Computed properties of MgGdPtGe2 (I-4m2)

This crystal was built from MgLaPtGe2 (I-4m2; itself a constructed crystal) by replacing La by Gd.

We optimised the atoms and lattice with plane-wave PBEsol in our DFT code, keeping the symmetry. For comparison we relaxed it with the hybrid HSE06 (our DFT code) and LDA+U (VASP; U = 6 eV on Nd f, U = 6 eV on Gd f).

Computing times, on virtual CPUs of a shared AMD EPYC server
Method | k-points | One run
PBEsol (our DFT code) | 9×9×9 | 74 s on 2 CPUs
LDA+U (VASP) | 9×9×9 | not given
r2SCAN (our DFT code) | 9×9×9 | 1.8 min on 2 CPUs
HSE06 (our DFT code) | 7×7×7 | 2.4 min on 8 CPUs
One run is the wall time to compute the 5-atom cell from scratch, at fixed geometry with those k-points, plus any analysis of its bands, orbitals and charges, which differs between methods.

PBEsol: Without U the 4f levels lie too near the Fermi level. HSE06: An open 4f shell can settle in one of several states, which need not be the lowest. LDA+U: An open 4f shell can settle in one of several states. HSE06 tends to make a metal's bands too wide and its moments too large, so a GGA is often nearer to measurement. The density of states is a broadened average over interpolated bands, and can be 20% or more from the value at the Fermi level itself. Bulk MgGdPtGe2 was computed with parallel spins. At its relaxed geometry under PBEsol, the lower of two antiparallel starts ends within 15 meV per magnetic atom, so the true order is left open.

The crystal is tetragonal (I-4m2). Its primitive cell in POSCAR format:
MgGdPtGe2
1.0
-4.0854 0 0
0 4.0854 0
2.0427 -2.0427 -5.5439
Mg Ge Gd Pt
1 2 1 1
Direct
0.25 0.75 0.5
0.6087 0.6087 0.2174
0.3913 0.3913 0.7826
0 0 0
0.75 0.25 0.5

Formation energy (eV/atom): PBEsol gives −0.808, HSE06 gives −0.852
Spin moment per atom (μB): PBEsol gives 1.39, HSE06 gives 1.42, LDA+U gives 1.41
Volume per atom (Å³): PBEsol gives 18.51, HSE06 gives 18.85, LDA+U gives 18.07
Bulk modulus (GPa): PBEsol gives 105, HSE06 gives 105
Density of states at E_F (states/eV per atom): PBEsol gives 0.28, HSE06 gives 0.17, LDA+U gives 0.20

It has no band gap in PBEsol. It has none in HSE06 either. OFR2 in the program VASP has no result, as it failed a test of convergence.

At 0 K, PBEsol finds no imaginary vibration at the zone centre.